Relaxed structures: Pm-3m LaSn3(110) on Fm-3m YP(100)

3 cells of LaSn3(110) on 6 of YP(100), with [1-11] along [011]; the film is strained by +2.7% and −3.2% in the plane and +0.5% along its normal. The learned potential PET-MAD placed the film on the substrate, for up to three pairs of terminations. DFT then relaxed up to 6 Å on each side of the interface, with the rest of the substrate held and the rest of the film rigid, and the same atoms of each slab alone.

The interface (12 La, 30 P, 36 Sn and 30 Y atoms), relaxed in r2SCAN+rVV10:
108
Lattice="8.018 0 0 0 12.027 0 0 0 40.32" pbc="T T F"
P 2.005 2.008 7.27
P 6.014 2.008 7.27
P 2.005 6.017 7.27
P 6.014 6.017 7.27
P 2.005 10.026 7.27
P 6.014 10.026 7.27
Y -0.001 0.004 7.389
Y 4.008 0.004 7.389
Y -0.001 4.013 7.389
Y 4.008 4.013 7.389
Y -0.001 8.022 7.389
Y 4.008 8.022 7.389
P 4.006 0.002 10.143
P 8.015 0.002 10.143
Y 2.004 2.006 10.117
Y 6.013 2.006 10.117
P 4.006 4.011 10.143
P 8.015 4.011 10.143
Y 2.004 6.015 10.117
Y 6.013 6.015 10.117
P 4.006 8.02 10.143
P 8.015 8.02 10.143
Y 2.004 10.024 10.117
Y 6.013 10.024 10.117
Y 0 0 12.962
Y 4.009 0 12.962
P 2.005 2.005 12.962
P 6.013 2.005 12.962
Y 0 4.009 12.962
Y 4.009 4.009 12.962
P 2.005 6.013 12.962
P 6.013 6.013 12.962
Y 0 8.018 12.962
Y 4.009 8.018 12.962
P 2.005 10.023 12.962
P 6.013 10.023 12.962
Y 2.004 2.005 15.772
Y 6.013 2.005 15.766
P 4.01 4.021 15.806
P 8.013 4.01 15.787
Y 2.002 6.016 15.787
Y 6.016 6.012 15.787
P 4.01 8.005 15.806
P 8.015 8.029 15.805
Y 2.002 10.021 15.78
Y 6.012 10.021 15.783
P 4.013 12.025 15.78
P 8.015 12.018 15.804
Y 3.993 0.038 18.466
Y 0.02 3.959 18.482
Y 4.022 7.971 18.531
Y 7.997 8.07 18.53
P 2.008 1.999 18.628
Y 3.976 4.021 18.568
Y 0.027 12.022 18.571
P 6.005 2.006 18.702
P 2.064 10.005 18.744
P 5.97 10.048 18.743
P 1.935 6.04 18.762
P 6.069 5.983 18.773
Sn 5.921 8.082 21.28
La 5.894 2.013 21.643
Sn 3.192 3.934 21.632
La 0.566 6.024 21.604
La 3.156 10.003 21.614
Sn 0.531 0.045 21.675
Sn 3.135 1.03 23.094
Sn 0.616 2.983 23.087
Sn 5.787 5.099 23.104
Sn 3.316 6.959 23.093
Sn 0.418 9.063 23.08
Sn 5.956 10.947 23.107
Sn 0.548 6.028 24.916
Sn 3.189 10 24.931
La 0.53 0.021 24.998
Sn 5.878 2.005 24.969
La 3.208 3.985 25.001
La 5.878 8.019 24.986
Sn 3.206 1 26.575
Sn 0.533 3.005 26.575
Sn 5.879 5.009 26.575
Sn 3.206 7.014 26.575
Sn 0.533 9.018 26.575
Sn 5.879 11.023 26.575
La 5.879 2.002 28.274
Sn 3.206 4.007 28.274
La 0.533 6.011 28.274
Sn 5.879 8.016 28.274
La 3.206 10.021 28.274
Sn 0.533 12.025 28.274
Sn 3.185 1.014 29.905
Sn 0.563 2.99 29.9
Sn 5.858 5.023 29.905
Sn 3.236 6.999 29.9
Sn 0.513 9.032 29.905
Sn 5.908 11.008 29.9
La 3.208 4.007 31.576
La 5.881 8.016 31.576
La 0.536 12.025 31.576
Sn 5.879 2.002 31.744
Sn 0.534 6.011 31.744
Sn 3.206 10.02 31.744
Sn 3.392 0.861 33.132
Sn 0.355 3.143 33.115
Sn 6.065 4.87 33.132
Sn 3.027 7.152 33.115
Sn 0.719 8.879 33.132
Sn 5.7 11.161 33.115

The strained slab of Pm-3m LaSn3(110) alone (12 La and 36 Sn atoms), relaxed in r2SCAN+rVV10:
48
Lattice="8.018 0 0 0 12.027 0 0 0 25.6" pbc="T T F"
Sn 0.536 0.046 6.941
Sn 3.209 4.054 6.943
Sn 5.882 8.065 6.941
La 5.865 2.004 7.258
La 0.52 6.012 7.258
La 3.192 10.021 7.258
Sn 5.991 10.957 8.55
Sn 3.077 1.059 8.564
Sn 0.646 2.938 8.551
Sn 5.75 5.068 8.567
Sn 3.318 6.948 8.552
Sn 0.404 9.078 8.564
Sn 5.882 2.019 10.462
La 3.194 3.999 10.455
Sn 0.537 6.029 10.462
La 5.868 8.014 10.454
Sn 3.209 10.038 10.462
La 0.522 12.019 10.455
Sn 3.208 1.001 12.071
Sn 0.535 3.006 12.071
Sn 5.88 5.01 12.071
Sn 3.208 7.015 12.071
Sn 0.535 9.019 12.071
Sn 5.88 11.024 12.071
Sn 0.535 -0.001 13.771
La 5.88 2.003 13.771
Sn 3.208 4.008 13.771
La 0.535 6.013 13.771
Sn 5.88 8.017 13.771
La 3.208 10.021 13.771
Sn 3.187 1.015 15.402
Sn 0.564 2.991 15.397
Sn 5.859 5.024 15.402
Sn 3.237 7 15.397
Sn 0.514 9.033 15.402
Sn 5.91 11.009 15.397
La 0.537 -0.001 17.073
La 3.21 4.008 17.073
La 5.883 8.017 17.073
Sn 5.88 2.003 17.241
Sn 0.535 6.012 17.241
Sn 3.208 10.021 17.241
Sn 3.393 0.862 18.629
Sn 0.356 3.144 18.612
Sn 6.066 4.871 18.629
Sn 3.029 7.153 18.612
Sn 0.721 8.88 18.629
Sn 5.702 11.162 18.612

The interface (12 La, 30 P, 36 Sn and 30 Y atoms), relaxed in r2SCAN+rVV10:
108
Lattice="8.018 0 0 0 12.027 0 0 0 40.32" pbc="T T F"
P 2.005 2.008 7.022
P 6.014 2.008 7.022
P 2.005 6.017 7.022
P 6.014 6.017 7.022
P 2.005 10.026 7.022
P 6.014 10.026 7.022
Y -0.001 0.004 7.141
Y 4.008 0.004 7.141
Y -0.001 4.013 7.141
Y 4.008 4.013 7.141
Y -0.001 8.022 7.141
Y 4.008 8.022 7.141
P 4.006 0.002 9.895
P 8.015 0.002 9.895
Y 2.004 2.006 9.869
Y 6.013 2.006 9.869
P 4.006 4.011 9.895
P 8.015 4.011 9.895
Y 2.004 6.015 9.869
Y 6.013 6.015 9.869
P 4.006 8.02 9.895
P 8.015 8.02 9.895
Y 2.004 10.024 9.869
Y 6.013 10.024 9.869
Y 0 0 12.714
Y 4.009 0 12.714
P 2.005 2.005 12.714
P 6.013 2.005 12.714
Y 0 4.009 12.714
Y 4.009 4.009 12.714
P 2.005 6.013 12.714
P 6.013 6.013 12.714
Y 0 8.018 12.714
Y 4.009 8.018 12.714
P 2.005 10.023 12.714
P 6.013 10.023 12.714
P 4.016 0.005 15.523
Y 2.015 1.999 15.537
P 0.007 4.009 15.543
Y 5.998 5.999 15.479
P 8.001 8.011 15.537
Y 1.979 10.008 15.474
Y 6.006 10.02 15.538
P 8.002 0.004 15.582
Y 6.018 2.009 15.559
P 3.997 4 15.597
Y 2.003 6.01 15.556
P 3.994 8.015 15.568
P 5.932 6.036 18.209
P 1.989 10.056 18.197
Y 4.057 12.01 18.229
Y 0.02 4.013 18.268
Y 3.952 8.048 18.342
Y 7.925 7.996 18.284
P 2.002 1.997 18.437
Y 3.99 4.015 18.429
Y 8.003 11.998 18.383
P 6.068 2.021 18.547
P 5.951 10.02 18.548
P 1.967 6.032 18.57
Sn 6.465 5.469 20.637
Sn 1.522 9.347 20.618
Sn 3.323 1.488 20.843
La 6.705 2.296 21.703
Sn 0.994 11.954 21.726
La 1.523 6.264 21.754
Sn 6.745 8.153 21.797
Sn 4.017 4.188 21.904
La 4.247 10.334 22.072
Sn 1.501 3.18 23.608
Sn 4.219 7.202 23.64
Sn 4.362 1.155 23.744
Sn 7 5.136 23.707
Sn 6.904 11.25 23.749
Sn 1.661 9.063 23.782
Sn 6.958 2.123 25.217
Sn 1.606 6.091 25.211
La 1.64 0.117 25.308
La 4.285 4.121 25.317
La 6.968 8.121 25.324
Sn 4.278 10.115 25.326
Sn 4.265 1.138 27.006
Sn 1.592 3.142 27.006
Sn 6.938 5.147 27.006
Sn 4.265 7.151 27.006
Sn 1.592 9.156 27.006
Sn 6.938 11.16 27.006
La 6.968 2.138 28.623
La 1.623 6.146 28.623
La 4.295 10.155 28.623
Sn 1.583 0.105 28.664
Sn 4.256 4.114 28.664
Sn 6.928 8.123 28.664
Sn 4.227 1.202 30.23
Sn 6.9 5.211 30.23
Sn 1.555 9.22 30.23
Sn 1.457 3.307 30.434
Sn 4.13 7.316 30.434
Sn 6.802 11.325 30.434
La 1.596 0.173 31.916
La 4.269 4.182 31.916
La 6.942 8.191 31.916
Sn 6.674 1.911 32.372
Sn 1.328 5.92 32.372
Sn 4.001 9.929 32.372
Sn 1.306 3.14 33.406
Sn 3.979 7.149 33.406
Sn 6.652 11.158 33.406

The strained slab of Pm-3m LaSn3(110) alone (12 La and 36 Sn atoms), relaxed in r2SCAN+rVV10:
48
Lattice="8.018 0 0 0 12.027 0 0 0 25.92" pbc="T T F"
Sn 3.825 1.077 6.507
Sn 6.498 5.085 6.506
Sn 1.151 9.096 6.509
Sn 3.853 3.879 7.37
Sn 6.526 7.888 7.37
Sn 1.181 11.897 7.37
La 6.872 2.178 8.039
La 1.526 6.187 8.04
La 4.199 10.196 8.04
Sn 4.088 1.314 9.488
Sn 6.76 5.323 9.488
Sn 1.415 9.332 9.488
Sn 1.52 3.25 9.703
Sn 4.193 7.259 9.703
Sn 6.866 11.268 9.703
La 1.602 0.139 11.307
Sn 6.908 2.145 11.256
La 4.275 4.148 11.307
Sn 1.562 6.154 11.256
La 6.947 8.157 11.307
Sn 4.235 10.163 11.256
Sn 4.22 1.149 12.972
Sn 1.547 3.154 12.972
Sn 6.893 5.158 12.972
Sn 4.22 7.163 12.972
Sn 1.547 9.167 12.972
Sn 6.893 11.172 12.972
Sn 1.538 0.117 14.63
La 6.923 2.149 14.589
Sn 4.21 4.126 14.63
La 1.578 6.158 14.589
Sn 6.883 8.135 14.63
La 4.25 10.167 14.589
Sn 4.182 1.214 16.195
Sn 6.855 5.223 16.195
Sn 1.509 9.232 16.195
Sn 1.412 3.319 16.4
Sn 4.084 7.328 16.4
Sn 6.757 11.337 16.4
La 1.551 0.185 17.881
La 4.224 4.194 17.881
La 6.896 8.203 17.881
Sn 6.628 1.923 18.338
Sn 1.283 5.931 18.338
Sn 3.956 9.941 18.338
Sn 1.261 3.152 19.371
Sn 3.934 7.161 19.371
Sn 6.607 11.17 19.371

The interface (12 La, 30 P, 36 Sn and 30 Y atoms), relaxed in r2SCAN+rVV10:
108
Lattice="8.018 0 0 0 12.027 0 0 0 40.32" pbc="T T F"
P 2.005 2.008 7.357
P 6.014 2.008 7.357
P 2.005 6.017 7.357
P 6.014 6.017 7.357
P 2.005 10.026 7.357
P 6.014 10.026 7.357
Y -0.001 0.004 7.476
Y 4.008 0.004 7.476
Y -0.001 4.013 7.476
Y 4.008 4.013 7.476
Y -0.001 8.022 7.476
Y 4.008 8.022 7.476
P 4.006 0.002 10.23
P 8.015 0.002 10.23
Y 2.004 2.006 10.203
Y 6.013 2.006 10.203
P 4.006 4.011 10.23
P 8.015 4.011 10.23
Y 2.004 6.015 10.203
Y 6.013 6.015 10.203
P 4.006 8.02 10.23
P 8.015 8.02 10.23
Y 2.004 10.024 10.203
Y 6.013 10.024 10.203
Y 0 0 13.048
Y 4.009 0 13.048
P 2.005 2.005 13.048
P 6.013 2.005 13.048
Y 0 4.009 13.048
Y 4.009 4.009 13.048
P 2.005 6.013 13.048
P 6.013 6.013 13.048
Y 0 8.018 13.048
Y 4.009 8.018 13.048
P 2.005 10.023 13.048
P 6.013 10.023 13.048
Y 1.991 2.012 15.847
Y 6.002 6 15.837
Y 6.011 10.029 15.842
P 3.994 0.003 15.89
P 8.007 0.003 15.898
Y 6.005 2.007 15.884
P 3.998 4.006 15.92
P 8.006 4.007 15.874
Y 1.993 6.008 15.874
P 3.996 8.015 15.878
P 8.008 8.014 15.877
Y 1.982 10.019 15.854
Y 4.039 0.01 18.642
Y 7.992 4.013 18.634
Y 3.947 8.013 18.617
Y 7.986 7.977 18.625
Y 8.002 0.029 18.664
P 1.985 2.011 18.702
Y 3.984 4.008 18.698
P 5.987 6.014 18.678
P 1.986 10.048 18.732
P 5.983 9.991 18.677
P 6.01 2.017 18.806
P 1.966 6 18.778
Sn 6.287 5.258 21.248
Sn 1.248 9.262 21.229
Sn 6.48 10.626 21.207
Sn 1.419 2.712 21.273
Sn 3.874 6.946 21.604
Sn 3.718 0.96 21.663
Sn 3.832 3.975 22.678
Sn 1.111 11.934 22.721
Sn 6.501 7.964 22.757
La 6.548 2.015 22.888
La 1.099 5.896 22.98
La 3.829 9.964 23.143
Sn 3.858 0.946 24.698
Sn 1.096 2.972 24.732
Sn 6.516 4.911 24.731
Sn 3.785 6.95 24.704
Sn 1.174 8.912 24.746
Sn 6.45 11.034 24.762
Sn 6.488 1.942 26.329
La 3.815 3.946 26.329
Sn 1.143 5.951 26.329
La 6.488 7.955 26.329
Sn 3.815 9.96 26.329
La 1.143 11.964 26.329
Sn 3.815 0.94 28.029
Sn 1.143 2.944 28.029
Sn 6.488 4.949 28.029
Sn 3.815 6.953 28.029
Sn 1.143 8.958 28.029
Sn 6.488 10.962 28.029
La 6.487 1.942 29.604
Sn 3.812 3.94 29.612
La 1.142 5.95 29.604
Sn 6.484 7.949 29.612
La 3.815 9.96 29.604
Sn 1.139 11.958 29.612
Sn 3.957 0.868 31.527
Sn 0.991 3.023 31.539
Sn 6.629 4.877 31.527
Sn 3.663 7.032 31.539
Sn 1.284 8.886 31.527
Sn 6.336 11.041 31.539
La 3.815 3.947 32.776
La 6.487 7.956 32.776
La 1.142 11.965 32.776
Sn 6.474 1.924 33.127
Sn 1.129 5.933 33.127
Sn 3.801 9.942 33.127

The strained slab of Pm-3m LaSn3(110) alone (12 La and 36 Sn atoms), relaxed in r2SCAN+rVV10:
48
Lattice="8.018 0 0 0 12.027 0 0 0 25.6" pbc="T T F"
Sn 3.611 1.113 6.932
Sn 1.233 2.776 6.93
Sn 6.284 5.123 6.932
Sn 3.906 6.785 6.93
Sn 0.938 9.132 6.931
Sn 6.578 10.795 6.93
Sn 3.758 3.952 8.283
Sn 6.431 7.96 8.283
Sn 1.085 11.969 8.283
La 6.431 1.946 8.576
La 1.085 5.954 8.577
La 3.758 9.964 8.577
Sn 3.774 0.914 10.174
Sn 1.067 2.977 10.176
Sn 6.446 4.923 10.174
Sn 3.74 6.986 10.176
Sn 1.101 8.932 10.174
Sn 6.412 10.995 10.176
Sn 6.43 1.944 11.829
La 3.757 3.949 11.829
Sn 1.085 5.953 11.829
La 6.43 7.958 11.829
Sn 3.757 9.962 11.829
La 1.085 11.967 11.829
Sn 3.757 0.942 13.529
Sn 1.085 2.946 13.529
Sn 6.43 4.951 13.529
Sn 3.757 6.955 13.529
Sn 1.085 8.96 13.529
Sn 6.43 10.965 13.529
La 6.429 1.944 15.104
Sn 3.754 3.943 15.112
La 1.084 5.953 15.104
Sn 6.426 7.952 15.112
La 3.757 9.962 15.104
Sn 1.081 11.961 15.112
Sn 3.899 0.87 17.027
Sn 0.933 3.025 17.039
Sn 6.571 4.879 17.027
Sn 3.606 7.035 17.039
Sn 1.226 8.888 17.027
Sn 6.278 11.043 17.039
La 3.757 3.949 18.277
La 6.43 7.958 18.277
La 1.084 11.967 18.277
Sn 6.416 1.927 18.627
Sn 1.071 5.936 18.627
Sn 3.743 9.945 18.627
